Relaxed structures: Ibam Ti6Ge5(110) on Fm-3m ZrN(100)

2 cells of Ti6Ge5(110) on 9 of ZrN(100), with [1-11] along [011]; the film is strained by +1.6% and −4.0% in the plane and +0.8% along its normal. The learned potential PET-MAD placed the film on the substrate, for up to three pairs of terminations. DFT then relaxed up to 6 Å on each side of the interface, with the rest of the substrate held and the rest of the film rigid, and the same atoms of each slab alone.

The interface (40 Ge, 54 N, 48 Ti and 54 Zr atoms), relaxed in r2SCAN+rVV10:
196
Lattice="-9.716 0 0 -3.2387 -9.716 0 0 0 40.96" pbc="T T F"
N -12.95 -9.715 6.782
N -9.712 -9.715 6.782
N -6.473 -9.715 6.782
N -9.712 -6.476 6.782
N -6.473 -6.476 6.782
N -3.234 -6.476 6.782
N -9.712 -3.237 6.782
N -6.473 -3.237 6.782
N -3.234 -3.237 6.782
Zr -11.334 -8.096 6.986
Zr -8.095 -8.096 6.986
Zr -4.856 -8.096 6.986
Zr -11.334 -4.857 6.986
Zr -8.095 -4.857 6.986
Zr -4.856 -4.857 6.986
Zr -8.095 -1.619 6.986
Zr -4.856 -1.619 6.986
Zr -1.618 -1.619 6.986
N -11.333 -8.097 9.137
N -8.095 -8.097 9.137
N -4.856 -8.097 9.137
N -11.333 -4.859 9.137
N -8.095 -4.859 9.137
N -4.856 -4.859 9.137
N -8.095 -1.62 9.137
N -4.856 -1.62 9.137
N -1.617 -1.62 9.137
Zr -9.716 -6.479 9.17
Zr -6.478 -6.479 9.17
Zr -3.239 -6.479 9.17
Zr -9.716 -3.24 9.17
Zr -6.478 -3.24 9.17
Zr -3.239 -3.24 9.17
Zr -6.478 -0.001 9.17
Zr -3.239 -0.001 9.17
Zr 0 -0.001 9.17
Zr -11.335 -8.097 11.447
Zr -8.097 -8.097 11.447
Zr -4.858 -8.097 11.447
N -9.716 -6.477 11.447
N -6.477 -6.477 11.447
N -3.239 -6.477 11.447
Zr -8.097 -4.858 11.447
Zr -4.858 -4.858 11.447
Zr -1.619 -4.858 11.447
N -9.716 -3.239 11.447
N -6.477 -3.239 11.447
N -3.239 -3.239 11.447
Zr -8.097 -1.619 11.447
Zr -4.858 -1.619 11.447
Zr -1.619 -1.619 11.447
N -6.477 0 11.447
N -3.239 0 11.447
N 0 0 11.447
N -11.335 -8.097 13.737
N -8.097 -8.097 13.737
N -4.858 -8.097 13.737
Zr -9.716 -6.477 13.737
Zr -6.477 -6.477 13.737
Zr -3.239 -6.477 13.737
N -8.097 -4.858 13.737
N -4.858 -4.858 13.737
N -1.619 -4.858 13.737
Zr -9.716 -3.239 13.737
Zr -6.477 -3.239 13.737
Zr -3.239 -3.239 13.737
N -8.097 -1.619 13.737
N -4.858 -1.619 13.737
N -1.619 -1.619 13.737
Zr -6.477 0 13.737
Zr -3.239 0 13.737
Zr 0 0 13.737
N -9.716 -9.715 16.036
Zr -11.322 -8.091 16.047
Zr -8.087 -8.073 15.989
Zr -8.115 -4.869 16.043
Zr -1.629 -4.885 15.983
N -9.716 -3.24 16.035
N -6.478 -3.243 16.045
Zr -8.101 -1.615 16.046
Zr -4.84 -1.613 16.017
Zr -1.633 -1.623 16.025
N -6.471 -9.71 16.069
N -3.239 -9.714 16.073
Zr -4.867 -8.09 16.074
N -9.716 -6.479 16.078
N -6.468 -6.459 16.101
N -3.248 -6.498 16.105
Zr -4.843 -4.872 16.069
N -3.24 -3.244 16.067
N -8.114 -8.047 18.114
N -11.322 -4.906 18.109
N -11.273 -8.179 18.348
N -4.805 -4.878 18.341
N -8.159 -4.782 18.333
Zr -9.792 -3.217 18.282
Zr -6.458 -3.207 18.321
N -8.1 -1.619 18.322
N -4.833 -1.621 18.331
N -1.639 -1.621 18.348
Zr -6.406 -0.033 18.283
Zr -3.273 -0.041 18.349
N -4.907 -8.091 18.354
Zr -3.203 -3.216 18.358
Zr -0.017 -0.024 18.389
Zr -9.721 -6.472 18.508
Zr -3.157 -6.536 18.467
Zr -6.549 -6.408 18.466
Ge -8.017 -8.225 20.4
Ti -5.289 -8.207 20.442
Ti -4.428 -4.765 20.436
Ge -1.717 -4.699 20.485
Ti -8.099 -1.623 20.485
Ti -10.711 -8.658 20.65
Ti -8.751 -4.278 20.653
Ge -6.377 -3.405 20.866
Ti -1.615 -1.988 20.854
Ti -4.824 -1.242 20.885
Ge -3.336 -9.567 20.994
Ti -9.748 -6.48 21.362
Ti -3.069 -6.907 21.582
Ti -6.608 -6.062 21.596
Ge -3.512 -2.853 22.832
Ge -2.788 -0.421 22.833
Ge -6.87 -0.598 22.865
Ge -9.351 -2.623 22.981
Ti -8.115 -8.267 23.057
Ge -5.187 -7.715 23.106
Ge -4.381 -5.269 23.115
Ge -8.535 -5.282 23.164
Ti -6.508 -3.358 23.236
Ge -10.976 -7.583 23.258
Ti -11.261 -4.72 23.309
Ti -12.87 -9.585 23.457
Ti -4.899 -1.157 24.429
Ti -6.558 -6.021 24.535
Ti -1.515 -2.056 24.88
Ti -3.158 -6.918 24.958
Ti -8.026 -1.621 25.223
Ti -10.447 -8.954 25.309
Ti -5.565 -8.992 25.334
Ti -9.65 -6.481 25.253
Ti -8.854 -3.998 25.338
Ti -3.901 -4.005 25.329
Ge -7.935 -8.317 25.582
Ge -6.304 -3.457 25.666
Ge -3.218 -9.545 26.061
Ge -1.598 -4.687 26.061
Ge -5.126 -6.363 26.489
Ge -3.507 -1.505 26.489
Ge -7.751 -5.698 26.915
Ge -6.131 -0.84 26.915
Ge -11.28 -7.371 27.341
Ge -9.66 -2.513 27.341
Ge -6.558 -8.6 27.884
Ge -4.939 -3.742 27.884
Ti -8.947 -8.013 28.007
Ti -7.328 -3.155 28.007
Ti -4.037 -8.005 28.097
Ti -3.231 -5.575 28.092
Ti -2.418 -3.147 28.097
Ti -1.611 -0.717 28.092
Ti -9.783 -5.168 28.46
Ti -8.164 -0.31 28.46
Ti -6.307 -6.037 28.893
Ti -4.688 -1.179 28.893
Ti -11.301 -7.373 30.074
Ti -9.682 -2.515 30.074
Ge -3.624 -9.469 30.23
Ge -2.005 -4.611 30.23
Ge -9.281 -9.194 30.332
Ge -8.453 -6.8 30.305
Ge -7.661 -4.336 30.332
Ge -6.833 -1.942 30.305
Ti -6.41 -8.656 30.402
Ge -4.347 -6.591 30.37
Ti -4.791 -3.798 30.402
Ge -2.728 -1.733 30.37
Ti -9.754 -5.105 31.754
Ti -8.134 -0.247 31.754
Ti -6.412 -5.997 32.069
Ti -4.792 -1.139 32.069
Ti -3.965 -8.098 32.507
Ti -3.156 -5.583 32.48
Ti -2.345 -3.24 32.507
Ti -1.537 -0.725 32.48
Ti -8.819 -7.952 32.69
Ti -7.199 -3.094 32.69
Ge -11.226 -7.457 32.752
Ge -9.607 -2.599 32.752
Ge -6.445 -8.614 33.009
Ge -4.826 -3.756 33.009
Ge -8.227 -5.465 33.882
Ge -6.608 -0.607 33.882
Ge -10.741 -5.395 34.252
Ge -9.122 -0.537 34.252

The strained slab of Ibam Ti6Ge5(110) alone (40 Ge and 48 Ti atoms), relaxed in r2SCAN+rVV10:
88
Lattice="-9.716 0 0 -3.2387 -9.716 0 0 0 28" pbc="T T F"
Ge -8.02 -8.322 7.033
Ge -6.399 -3.454 7.034
Ge -3.285 -9.526 7.157
Ge -1.666 -4.674 7.161
Ti -5.653 -8.923 7.545
Ti -4.034 -4.064 7.545
Ti -10.519 -8.901 7.647
Ti -8.899 -4.043 7.645
Ti -9.708 -6.507 7.726
Ti -8.095 -1.647 7.727
Ti -3.096 -6.947 8.125
Ti -6.532 -6.041 8.139
Ti -1.477 -2.091 8.125
Ti -4.912 -1.184 8.139
Ti -8.121 -8.284 9.728
Ti -6.502 -3.427 9.729
Ge -5.156 -7.712 9.776
Ge -8.549 -5.481 9.797
Ge -4.369 -5.298 9.784
Ge -3.537 -2.854 9.777
Ge -6.929 -0.623 9.796
Ge -2.749 -0.44 9.784
Ge -10.935 -7.474 9.875
Ge -9.317 -2.617 9.875
Ti -12.867 -9.568 9.972
Ti -11.248 -4.709 9.973
Ti -6.538 -6.026 11.218
Ti -4.919 -1.168 11.218
Ti -3.13 -6.929 11.652
Ti -1.511 -2.071 11.652
Ti -10.466 -8.922 12.032
Ti -9.655 -6.495 12.022
Ti -8.847 -4.064 12.033
Ti -8.036 -1.637 12.021
Ti -5.544 -8.938 12.11
Ti -3.925 -4.08 12.11
Ge -7.934 -8.327 12.28
Ge -6.314 -3.469 12.28
Ge -3.214 -9.555 12.78
Ge -1.595 -4.697 12.78
Ge -5.123 -6.372 13.207
Ge -3.503 -1.514 13.207
Ge -7.747 -5.708 13.633
Ge -6.128 -0.85 13.633
Ge -11.276 -7.38 14.059
Ge -9.657 -2.522 14.059
Ge -6.555 -8.609 14.602
Ge -4.935 -3.751 14.602
Ti -8.944 -8.022 14.725
Ti -7.324 -3.164 14.725
Ti -4.034 -8.014 14.815
Ti -3.227 -5.584 14.81
Ti -2.415 -3.156 14.815
Ti -1.608 -0.726 14.81
Ti -9.78 -5.178 15.178
Ti -8.161 -0.32 15.178
Ti -6.303 -6.046 15.611
Ti -4.684 -1.188 15.611
Ti -11.298 -7.382 16.792
Ti -9.678 -2.524 16.792
Ge -3.621 -9.478 16.948
Ge -2.002 -4.62 16.948
Ge -9.277 -9.203 17.05
Ge -8.449 -6.81 17.023
Ge -7.658 -4.345 17.05
Ge -6.83 -1.952 17.023
Ti -6.407 -8.665 17.12
Ge -4.343 -6.6 17.088
Ti -4.788 -3.807 17.12
Ge -2.724 -1.742 17.088
Ti -9.75 -5.114 18.472
Ti -8.131 -0.256 18.472
Ti -6.408 -6.006 18.787
Ti -4.789 -1.148 18.787
Ti -3.961 -8.108 19.225
Ti -3.153 -5.592 19.199
Ti -2.342 -3.25 19.225
Ti -1.534 -0.734 19.199
Ti -8.815 -7.961 19.408
Ti -7.196 -3.103 19.408
Ge -11.223 -7.466 19.47
Ge -9.604 -2.608 19.47
Ge -6.442 -8.623 19.727
Ge -4.822 -3.765 19.727
Ge -8.224 -5.474 20.6
Ge -6.604 -0.616 20.6
Ge -10.738 -5.404 20.97
Ge -9.119 -0.546 20.97

The interface (40 Ge, 54 N, 48 Ti and 54 Zr atoms), relaxed in r2SCAN+rVV10:
196
Lattice="-9.716 0 0 -3.2387 -9.716 0 0 0 40.96" pbc="T T F"
N -12.95 -9.715 6.756
N -9.712 -9.715 6.756
N -6.473 -9.715 6.756
N -9.712 -6.476 6.756
N -6.473 -6.476 6.756
N -3.234 -6.476 6.756
N -9.712 -3.237 6.756
N -6.473 -3.237 6.756
N -3.234 -3.237 6.756
Zr -11.334 -8.096 6.96
Zr -8.095 -8.096 6.96
Zr -4.856 -8.096 6.96
Zr -11.334 -4.857 6.96
Zr -8.095 -4.857 6.96
Zr -4.856 -4.857 6.96
Zr -8.095 -1.619 6.96
Zr -4.856 -1.619 6.96
Zr -1.618 -1.619 6.96
N -11.333 -8.097 9.111
N -8.095 -8.097 9.111
N -4.856 -8.097 9.111
Zr -9.716 -6.479 9.144
Zr -6.478 -6.479 9.144
Zr -3.239 -6.479 9.144
N -11.333 -4.859 9.111
N -8.095 -4.859 9.111
N -4.856 -4.859 9.111
Zr -9.716 -3.24 9.144
Zr -6.478 -3.24 9.144
Zr -3.239 -3.24 9.144
N -8.095 -1.62 9.111
N -4.856 -1.62 9.111
N -1.617 -1.62 9.111
Zr -6.478 -0.001 9.144
Zr -3.239 -0.001 9.144
Zr 0 -0.001 9.144
Zr -11.335 -8.097 11.421
Zr -8.097 -8.097 11.421
Zr -4.858 -8.097 11.421
N -9.716 -6.477 11.421
N -6.477 -6.477 11.421
N -3.239 -6.477 11.421
Zr -8.097 -4.858 11.421
Zr -4.858 -4.858 11.421
Zr -1.619 -4.858 11.421
N -9.716 -3.239 11.421
N -6.477 -3.239 11.421
N -3.239 -3.239 11.421
Zr -8.097 -1.619 11.421
Zr -4.858 -1.619 11.421
Zr -1.619 -1.619 11.421
N -6.477 0 11.421
N -3.239 0 11.421
N 0 0 11.421
N -11.335 -8.097 13.711
N -8.097 -8.097 13.711
N -4.858 -8.097 13.711
Zr -9.716 -6.477 13.711
Zr -6.477 -6.477 13.711
Zr -3.239 -6.477 13.711
N -8.097 -4.858 13.711
N -4.858 -4.858 13.711
N -1.619 -4.858 13.711
Zr -9.716 -3.239 13.711
Zr -6.477 -3.239 13.711
Zr -3.239 -3.239 13.711
N -8.097 -1.619 13.711
N -4.858 -1.619 13.711
N -1.619 -1.619 13.711
Zr -6.477 0 13.711
Zr -3.239 0 13.711
Zr 0 0 13.711
Zr -11.344 -8.053 15.982
Zr -8.096 -8.116 16.045
Zr -4.813 -8.102 15.98
N -6.47 -6.486 15.996
Zr -8.11 -4.872 15.975
Zr -4.829 -4.851 16.002
N -9.736 -3.231 16.023
Zr -8.101 -1.607 15.975
Zr -4.871 -1.637 16.005
N -9.721 -9.707 16.052
N -9.72 -6.473 16.084
N -3.229 -6.468 16.058
Zr -1.637 -4.869 16.066
N -6.482 -3.25 16.072
N -3.23 -3.234 16.112
Zr -1.645 -1.609 16.058
N -9.715 -0.004 16.072
N -3.236 -0.001 16.092
N -11.347 -8.033 18.147
N -8.161 -4.871 18.096
N -8.088 -1.608 18.135
N -4.813 -8.097 18.2
Zr -6.356 -6.555 18.179
N -4.839 -4.918 18.162
N -4.901 -1.638 18.19
Zr -9.801 -9.659 18.324
N -8.068 -8.139 18.337
Zr -9.705 -3.196 18.285
Zr -12.898 -9.68 18.369
N -1.622 -4.788 18.43
Zr -6.63 -3.301 18.406
N -1.577 -1.595 18.403
Zr -3.313 -3.247 18.522
Zr -3.155 -0.027 18.51
Zr -9.715 -6.44 18.587
Zr -3.215 -6.491 18.682
Ge -5.313 -1.489 20.153
Ge -7.356 -5.713 20.39
Ti -8.094 -8.254 20.527
Ti -1.542 -4.348 20.643
Ti -1.18 -1.626 20.725
Ge -10.619 -8.178 20.823
Ge -8.797 -3.286 20.89
Ge -4.052 -4.606 21.063
Ge -5.875 -9.296 21.187
Ti -3.378 -8.832 21.418
Ti -6.329 -3.705 21.385
Ti -2.488 -6.443 21.652
Ti -7.332 -0.967 21.827
Ti -5.522 -6.752 21.904
Ti -9.166 -5.909 21.996
Ti -3.818 -1.96 22.006
Ti -10.469 -8.159 23.453
Ge -7.613 -7.564 23.464
Ge -11.042 -5.196 23.536
Ti -8.867 -3.285 23.46
Ge -9.44 -0.574 23.455
Ge -5.181 -0.256 23.482
Ge -6.807 -5.111 23.564
Ge -5.928 -2.652 23.632
Ge -1.906 -2.503 23.556
Ge -3.723 -7.365 23.683
Ti -5.575 -9.458 23.793
Ti -4.024 -4.57 23.773
Ti -9.003 -5.873 24.949
Ti -7.394 -0.988 24.944
Ti -5.614 -6.78 25.392
Ti -3.915 -1.889 25.369
Ti -3.175 -8.775 25.765
Ti -2.366 -6.346 25.772
Ti -1.556 -3.917 25.765
Ti -0.747 -1.488 25.772
Ti -7.987 -8.777 25.853
Ti -6.367 -3.919 25.853
Ge -10.374 -8.176 25.977
Ge -8.754 -3.318 25.977
Ge -5.654 -9.406 26.52
Ge -4.035 -4.548 26.52
Ge -7.562 -6.224 26.948
Ge -5.943 -1.366 26.948
Ge -10.187 -5.559 27.374
Ge -8.568 -0.702 27.374
Ge -4 -7.232 27.8
Ge -2.381 -2.374 27.8
Ge -8.994 -8.461 28.343
Ge -7.375 -3.603 28.343
Ti -11.383 -7.874 28.466
Ti -9.764 -3.016 28.466
Ti -6.474 -7.866 28.556
Ti -5.667 -5.436 28.551
Ti -4.854 -3.008 28.556
Ti -4.048 -0.578 28.551
Ti -2.465 -5.017 28.919
Ti -0.845 -0.159 28.919
Ti -8.774 -5.892 29.358
Ti -7.154 -1.034 29.358
Ti -4.022 -7.241 30.549
Ti -2.403 -2.383 30.549
Ge -5.994 -9.336 30.675
Ge -4.375 -4.478 30.675
Ge -11.761 -9.06 30.817
Ge -10.922 -6.652 30.796
Ge -6.77 -6.446 30.764
Ge -10.142 -4.202 30.817
Ge -9.303 -1.794 30.796
Ge -5.151 -1.588 30.764
Ti -8.856 -8.511 30.854
Ti -7.237 -3.653 30.854
Ti -8.733 -5.861 32.443
Ti -2.528 -5.012 32.43
Ti -7.113 -1.003 32.443
Ti -0.909 -0.154 32.43
Ti -5.601 -5.426 32.836
Ti -3.982 -0.568 32.836
Ti -6.412 -7.899 32.889
Ti -4.793 -3.041 32.889
Ti -11.278 -7.853 33.189
Ti -9.659 -2.995 33.189
Ge -3.976 -7.288 33.298
Ge -2.357 -2.43 33.298
Ge -8.858 -8.44 33.483
Ge -7.238 -3.582 33.483
Ge -10.492 -5.399 34.233
Ge -8.872 -0.541 34.233

The strained slab of Ibam Ti6Ge5(110) alone (40 Ge and 48 Ti atoms), relaxed in r2SCAN+rVV10:
88
Lattice="-9.716 0 0 -3.2387 -9.716 0 0 0 28" pbc="T T F"
Ge -7.299 -6.354 6.869
Ge -5.68 -1.496 6.869
Ge -10.545 -8.164 7.639
Ge -8.926 -3.306 7.639
Ge -5.733 -9.389 7.842
Ge -4.114 -4.53 7.842
Ti -8.14 -8.771 7.962
Ti -6.521 -3.913 7.962
Ti -3.287 -8.742 8.238
Ti -1.668 -3.884 8.238
Ti -2.465 -6.353 8.312
Ti -0.845 -1.495 8.312
Ti -5.564 -6.791 8.718
Ti -8.998 -5.893 8.723
Ti -3.945 -1.933 8.718
Ti -7.379 -1.035 8.723
Ti -10.554 -8.123 10.286
Ge -7.637 -7.576 10.339
Ti -8.935 -3.265 10.286
Ge -6.018 -2.718 10.339
Ge -11.018 -5.325 10.376
Ge -6.841 -5.126 10.351
Ge -9.398 -0.468 10.376
Ge -5.222 -0.268 10.351
Ge -3.688 -7.315 10.465
Ge -2.069 -2.457 10.465
Ti -5.634 -9.404 10.598
Ti -4.015 -4.546 10.598
Ti -9.006 -5.873 11.8
Ti -7.387 -1.015 11.8
Ti -5.604 -6.765 12.239
Ti -3.985 -1.907 12.239
Ti -3.207 -8.772 12.605
Ti -2.399 -6.343 12.613
Ti -1.588 -3.914 12.605
Ti -0.779 -1.485 12.613
Ti -8.019 -8.773 12.694
Ti -6.4 -3.915 12.694
Ge -10.406 -8.172 12.817
Ge -8.787 -3.314 12.817
Ge -5.686 -9.403 13.361
Ge -4.067 -4.545 13.361
Ge -7.594 -6.221 13.788
Ge -5.975 -1.363 13.788
Ge -10.219 -5.556 14.214
Ge -8.6 -0.698 14.214
Ge -4.032 -7.229 14.64
Ge -2.413 -2.371 14.64
Ge -9.027 -8.457 15.183
Ge -7.407 -3.599 15.183
Ti -11.415 -7.87 15.307
Ti -9.796 -3.012 15.307
Ti -6.506 -7.863 15.397
Ti -5.699 -5.433 15.391
Ti -4.886 -3.005 15.397
Ti -4.08 -0.575 15.391
Ti -2.497 -5.013 15.759
Ti -0.877 -0.155 15.759
Ti -8.806 -5.888 16.198
Ti -7.187 -1.03 16.198
Ti -4.054 -7.238 17.389
Ti -2.435 -2.38 17.389
Ge -6.026 -9.333 17.515
Ge -4.407 -4.475 17.515
Ge -10.955 -6.648 17.636
Ge -6.802 -6.442 17.605
Ge -9.335 -1.79 17.636
Ge -5.183 -1.584 17.605
Ge -11.793 -9.056 17.657
Ti -8.888 -8.508 17.694
Ge -10.174 -4.198 17.657
Ti -7.269 -3.65 17.694
Ti -8.765 -5.858 19.284
Ti -2.56 -5.009 19.27
Ti -7.145 -1 19.284
Ti -0.941 -0.151 19.27
Ti -6.444 -7.896 19.73
Ti -5.633 -5.423 19.677
Ti -4.825 -3.038 19.73
Ti -4.014 -0.565 19.677
Ti -11.31 -7.849 20.029
Ti -9.691 -2.991 20.029
Ge -4.008 -7.285 20.138
Ge -2.389 -2.427 20.138
Ge -8.89 -8.436 20.323
Ge -7.27 -3.578 20.323
Ge -10.524 -5.396 21.073
Ge -8.904 -0.538 21.073

The interface (40 Ge, 54 N, 48 Ti and 54 Zr atoms), relaxed in r2SCAN+rVV10:
196
Lattice="-9.716 0 0 -3.2387 -9.716 0 0 0 40.96" pbc="T T F"
N -12.95 -9.715 6.778
N -9.712 -9.715 6.778
N -6.473 -9.715 6.778
N -9.712 -6.476 6.778
N -6.473 -6.476 6.778
N -3.234 -6.476 6.778
N -9.712 -3.237 6.778
N -6.473 -3.237 6.778
N -3.234 -3.237 6.778
Zr -11.334 -8.096 6.981
Zr -8.095 -8.096 6.981
Zr -4.856 -8.096 6.981
Zr -11.334 -4.857 6.981
Zr -8.095 -4.857 6.981
Zr -4.856 -4.857 6.981
Zr -8.095 -1.619 6.981
Zr -4.856 -1.619 6.981
Zr -1.618 -1.619 6.981
N -11.333 -8.097 9.133
N -8.095 -8.097 9.133
N -4.856 -8.097 9.133
N -11.333 -4.859 9.133
N -8.095 -4.859 9.133
N -4.856 -4.859 9.133
N -8.095 -1.62 9.133
N -4.856 -1.62 9.133
N -1.617 -1.62 9.133
Zr -9.716 -6.479 9.165
Zr -6.478 -6.479 9.165
Zr -3.239 -6.479 9.165
Zr -9.716 -3.24 9.165
Zr -6.478 -3.24 9.165
Zr -3.239 -3.24 9.165
Zr -6.478 -0.001 9.165
Zr -3.239 -0.001 9.165
Zr 0 -0.001 9.165
Zr -11.335 -8.097 11.442
Zr -8.097 -8.097 11.442
Zr -4.858 -8.097 11.442
N -9.716 -6.477 11.442
N -6.477 -6.477 11.442
N -3.239 -6.477 11.442
Zr -8.097 -4.858 11.442
Zr -4.858 -4.858 11.442
Zr -1.619 -4.858 11.442
N -9.716 -3.239 11.442
N -6.477 -3.239 11.442
N -3.239 -3.239 11.442
Zr -8.097 -1.619 11.442
Zr -4.858 -1.619 11.442
Zr -1.619 -1.619 11.442
N -6.477 0 11.442
N -3.239 0 11.442
N 0 0 11.442
N -11.335 -8.097 13.732
N -8.097 -8.097 13.732
N -4.858 -8.097 13.732
Zr -9.716 -6.477 13.732
Zr -6.477 -6.477 13.732
Zr -3.239 -6.477 13.732
N -8.097 -4.858 13.732
N -4.858 -4.858 13.732
N -1.619 -4.858 13.732
Zr -9.716 -3.239 13.732
Zr -6.477 -3.239 13.732
Zr -3.239 -3.239 13.732
N -8.097 -1.619 13.732
N -4.858 -1.619 13.732
N -1.619 -1.619 13.732
Zr -6.477 0 13.732
Zr -3.239 0 13.732
Zr 0 0 13.732
N -6.471 -9.711 16.035
Zr -11.335 -8.082 16.044
Zr -8.093 -8.072 16.015
Zr -4.828 -8.067 16.023
Zr -4.866 -4.857 16.026
Zr -1.629 -4.871 16.04
Zr -8.093 -1.599 16.016
Zr -4.869 -1.635 16.005
Zr -1.602 -1.625 16
N -9.711 -9.704 16.097
N -3.237 -9.707 16.131
N -9.719 -6.469 16.115
N -6.468 -6.479 16.102
N -3.231 -6.472 16.12
Zr -8.098 -4.868 16.051
N -9.712 -3.243 16.116
N -6.492 -3.237 16.116
N -3.231 -3.23 16.113
N -4.801 -4.886 18.147
N -11.393 -8.052 18.242
N -8.068 -8.017 18.15
N -8.07 -4.953 18.191
N -4.878 -1.666 18.203
N -8.086 -1.556 18.242
Zr -3.169 -0.009 18.245
N -4.83 -8.097 18.285
N -1.613 -4.831 18.259
N -1.612 -1.625 18.263
Zr -12.928 -9.706 18.419
Zr -9.755 -3.216 18.388
Zr -3.249 -3.191 18.403
Zr -6.401 -0.013 18.372
Zr -9.703 -6.514 18.496
Zr -6.483 -6.517 18.543
Zr -6.564 -3.199 18.48
Zr -3.214 -6.463 18.558
Ge -5.073 -4.661 20.198
Ge -7.479 -9.501 20.623
Ge -8.428 -3.736 20.736
Ge -9.845 -8.523 20.795
Ge -11.614 -5.828 21.34
Ge -0.265 -0.761 21.357
Ge -6.893 -6.858 21.527
Ge -5.216 -1.965 21.696
Ti -7.606 -1.324 21.791
Ti -5.241 -8.715 21.925
Ti -9.232 -6.177 21.872
Ti -4.362 -6.285 21.965
Ti -3.503 -3.832 21.998
Ti -2.735 -1.386 22.004
Ti -6.667 -4.207 22.456
Ti -10.176 -3.364 22.526
Ti -11.744 -8.252 22.586
Ti -8.354 -9.093 22.862
Ti -1.982 -5.61 24.043
Ti -0.339 -0.767 24.037
Ge -4.117 -7.689 24.13
Ge -7.947 -2.589 24.143
Ge -9.641 -7.398 24.22
Ge -8.731 -5.018 24.167
Ge -4.776 -4.798 24.2
Ge -2.45 -2.811 24.161
Ge -7.18 -0.189 24.211
Ge -6.315 -9.642 24.254
Ti -6.769 -6.884 24.288
Ti -5.113 -2.006 24.394
Ti -11.811 -8.193 25.597
Ti -10.136 -3.331 25.588
Ti -8.311 -9.08 26.036
Ti -6.692 -4.222 26.036
Ti -5.151 -8.671 26.407
Ti -4.341 -6.242 26.399
Ti -3.532 -3.813 26.407
Ti -2.721 -1.384 26.399
Ti -9.152 -6.243 26.488
Ti -7.533 -1.385 26.488
Ge -11.539 -5.642 26.612
Ge -9.92 -0.784 26.612
Ge -6.819 -6.873 27.155
Ge -5.2 -2.015 27.155
Ge -10.347 -8.549 27.582
Ge -8.728 -3.691 27.582
Ge -3.256 -7.884 28.009
Ge -1.637 -3.026 28.009
Ge -6.785 -9.557 28.434
Ge -5.166 -4.699 28.434
Ge -10.16 -5.927 28.977
Ge -8.541 -1.069 28.977
Ti -2.833 -5.34 29.101
Ti -1.214 -0.482 29.101
Ti -8.436 -7.76 29.181
Ti -7.627 -5.341 29.173
Ti -6.817 -2.902 29.181
Ti -6.007 -0.483 29.173
Ti -5.26 -7.335 29.537
Ti -3.641 -2.477 29.537
Ti -11.542 -8.226 29.985
Ti -9.923 -3.368 29.985
Ti -6.817 -9.56 31.201
Ti -5.198 -4.702 31.201
Ge -7.148 -6.793 31.314
Ge -5.529 -1.935 31.314
Ge -4.001 -8.961 31.415
Ge -9.546 -8.783 31.403
Ge -3.22 -6.546 31.433
Ge -2.382 -4.103 31.415
Ge -7.927 -3.925 31.403
Ge -1.601 -1.688 31.433
Ti -10.007 -5.981 31.502
Ti -8.388 -1.123 31.502
Ti -11.554 -8.238 33.031
Ti -9.935 -3.38 33.031
Ti -5.292 -7.298 33.053
Ti -3.672 -2.44 33.053
Ti -8.359 -7.762 33.47
Ti -7.563 -5.368 33.549
Ti -6.74 -2.904 33.47
Ti -5.944 -0.51 33.549
Ti -2.715 -5.337 33.668
Ti -1.096 -0.479 33.668
Ge -6.709 -9.609 34.101
Ge -5.09 -4.751 34.101
Ge -10.064 -5.94 34.204
Ge -8.445 -1.082 34.204

The strained slab of Ibam Ti6Ge5(110) alone (40 Ge and 48 Ti atoms), relaxed in r2SCAN+rVV10:
88
Lattice="-9.716 0 0 -3.2387 -9.716 0 0 0 28" pbc="T T F"
Ge -7.355 -8.881 7.035
Ge -5.737 -4.021 7.034
Ge -9.852 -8.819 7.393
Ge -8.234 -3.961 7.393
Ge -1.93 -5.53 8.226
Ge -0.31 -0.672 8.226
Ge -6.861 -6.703 8.398
Ge -5.241 -1.844 8.397
Ti -9.292 -6.287 8.586
Ti -7.673 -1.43 8.586
Ti -5.268 -8.61 8.797
Ti -4.399 -6.118 8.772
Ti -3.649 -3.751 8.797
Ti -2.78 -1.26 8.772
Ti -11.644 -8.212 9.189
Ti -10.025 -3.353 9.19
Ti -8.317 -9.098 9.521
Ti -6.698 -4.241 9.521
Ge -4.029 -7.63 10.886
Ti -1.951 -5.583 10.86
Ge -8.797 -5.024 10.941
Ge -2.41 -2.772 10.886
Ti -0.331 -0.725 10.86
Ge -7.177 -0.166 10.94
Ge -6.357 -9.607 11.048
Ge -9.621 -7.415 10.968
Ge -4.738 -4.749 11.047
Ge -8.001 -2.557 10.968
Ti -6.768 -6.842 11.146
Ti -5.148 -1.984 11.145
Ti -11.771 -8.17 12.375
Ti -10.152 -3.312 12.375
Ti -8.295 -9.052 12.816
Ti -6.676 -4.194 12.816
Ti -5.135 -8.643 13.188
Ti -4.325 -6.214 13.18
Ti -3.516 -3.785 13.188
Ti -2.705 -1.356 13.18
Ti -9.136 -6.215 13.268
Ti -7.517 -1.357 13.268
Ge -11.523 -5.614 13.392
Ge -9.904 -0.756 13.392
Ge -6.803 -6.845 13.936
Ge -5.184 -1.987 13.936
Ge -10.331 -8.521 14.363
Ge -8.712 -3.663 14.363
Ge -3.24 -7.856 14.789
Ge -1.621 -2.998 14.789
Ge -6.769 -9.529 15.215
Ge -5.149 -4.671 15.215
Ge -10.144 -5.899 15.758
Ge -8.525 -1.042 15.758
Ti -2.817 -5.312 15.882
Ti -1.198 -0.455 15.882
Ti -8.42 -7.732 15.962
Ti -7.611 -5.313 15.953
Ti -6.801 -2.874 15.962
Ti -5.991 -0.455 15.953
Ti -5.244 -7.307 16.318
Ti -3.625 -2.449 16.318
Ti -11.526 -8.198 16.766
Ti -9.907 -3.34 16.766
Ti -6.801 -9.532 17.982
Ti -5.182 -4.674 17.982
Ge -7.132 -6.765 18.094
Ge -5.513 -1.907 18.094
Ge -3.985 -8.933 18.195
Ge -9.53 -8.755 18.183
Ge -3.204 -6.518 18.214
Ge -2.365 -4.075 18.195
Ge -7.911 -3.897 18.183
Ge -1.584 -1.66 18.214
Ti -9.991 -5.953 18.283
Ti -8.372 -1.095 18.283
Ti -11.538 -8.21 19.812
Ti -5.276 -7.27 19.834
Ti -9.919 -3.352 19.812
Ti -3.656 -2.412 19.834
Ti -8.343 -7.734 20.25
Ti -7.547 -5.34 20.33
Ti -6.724 -2.876 20.25
Ti -5.928 -0.482 20.33
Ti -2.699 -5.309 20.448
Ti -1.08 -0.451 20.448
Ge -6.693 -9.581 20.882
Ge -5.074 -4.723 20.882
Ge -10.048 -5.912 20.985
Ge -8.429 -1.054 20.985
